Relaxed point defects in Ir3Zn5 (Cmmm)

Each is one defect in a periodic cell, named by the atoms that it adds and removes. Nearby atoms may have rearranged, and its site needn't be the most stable one. Unless it was free, the lattice is the bulk crystal's, which may come from another functional.

One interstitial H atom (HIr12Zn20), relaxed in r2SCAN with the lattice free:
33
Lattice="0 0.0052 -8.0224 -7.3412 -0.0131 20.056 0 7.4835 20.051" pbc="T T T"
Ir 0 0.008 -4.012
Zn -3.668 0.019 3.986
Zn -1.817 1.861 4.009
Zn -3.668 0.011 8.007
Zn -1.839 1.864 8.015
Zn -0.015 3.721 8.027
Ir -3.668 1.609 10.02
Zn -2.047 3.72 10.012
Ir -0.021 5.345 10.042
Ir -7.336 -0.003 12.033
Ir -3.668 3.702 12.039
Zn -1.737 5.602 12.077
Ir -3.668 1.614 14.023
Zn -2.037 3.736 14.044
Zn -5.496 1.859 16.037
Ir -3.668 3.74 16.031
Zn -1.821 5.614 16.027
Zn -5.288 3.715 18.035
Ir -3.668 5.873 17.964
Zn -1.616 7.484 18.049
Ir -7.338 2.112 18.051
H -3.668 5.329 19.622
Zn -5.518 1.851 20.053
Ir -7.339 2.109 22.062
Zn -5.298 3.731 22.067
Ir -3.668 5.867 22.067
Zn -1.615 7.478 22.052
Zn -5.514 5.609 24.049
Zn -7.32 3.711 24.072
Zn -5.599 5.591 28.122
Zn -5.72 7.473 30.074
Ir -7.314 5.329 34.109
Zn -5.719 7.473 34.093

One Zn vacancy (Ir24Zn39), relaxed in r2SCAN:
63
Lattice="7.2265 -7.5593 0 -7.2265 0 8.0044 -14.453 -15.1187 16.0088" pbc="T T T"
Ir 3.613 -5.924 2.002
Ir 0.034 -2.125 1.993
Ir 0 -7.559 4.002
Zn -1.795 -5.671 4.023
Zn 1.795 -5.671 3.982
Ir -3.613 -3.78 4.002
Zn 0 -3.78 4.002
Zn -1.795 -1.888 3.982
Ir 0.034 -9.684 6.011
Zn -1.585 -7.559 6.022
Zn 1.673 -7.559 6.003
Ir -3.613 -5.924 6.003
Zn -5.234 -3.809 6.014
Zn -1.993 -3.809 6.014
Ir -3.613 -11.317 8.004
Zn -1.781 -9.433 8.004
Zn -3.613 -7.559 8.004
Zn -5.445 -5.685 8.004
Zn -7.227 -3.78 8.004
Ir -3.613 -3.802 8.004
Zn -5.234 -11.31 9.995
Zn -1.993 -11.31 9.995
Ir -7.261 -9.684 9.998
Ir -3.613 -9.194 10.006
Zn -8.9 -7.559 10.006
Zn -5.641 -7.559 9.986
Ir -7.261 -5.435 9.998
Ir -3.613 -13.404 10.05
Zn -5.431 -17.007 12.027
Ir -7.227 -15.119 12.007
Zn -3.613 -15.119 11.996
Zn -5.431 -13.231 12.027
Ir -10.84 -11.339 12.007
Zn -7.227 -11.339 12.007
Zn -9.022 -9.447 12.027
Zn -5.431 -9.447 11.986
Ir -7.261 -17.243 14.016
Zn -8.9 -15.119 14.007
Zn -5.641 -15.119 14.027
Ir -10.84 -13.404 13.963
Ir -7.261 -12.994 14.016
Zn -12.461 -11.31 14.018
Zn -9.219 -11.31 14.018
Ir -10.84 -9.194 14.007
Zn -9.008 -20.804 16.009
Zn -12.51 -16.909 16.009
Zn -9.17 -16.909 16.009
Ir -14.394 -15.119 16.009
Ir -7.285 -15.119 16.009
Zn -12.51 -13.328 16.009
Zn -9.17 -13.328 16.009
Zn -14.453 -11.339 16.009
Zn -12.672 -9.433 16.009
Zn -12.461 -18.928 17.999
Zn -9.219 -18.928 17.999
Zn -16.038 -15.119 17.991
Zn -12.78 -15.119 18.01
Ir -14.419 -12.994 18.002
Ir -10.84 -16.833 18.055
Zn -18.066 -15.119 20.021
Zn -16.248 -13.231 19.991
Ir -14.419 -20.553 22.02
Ir -18.066 -16.833 21.967
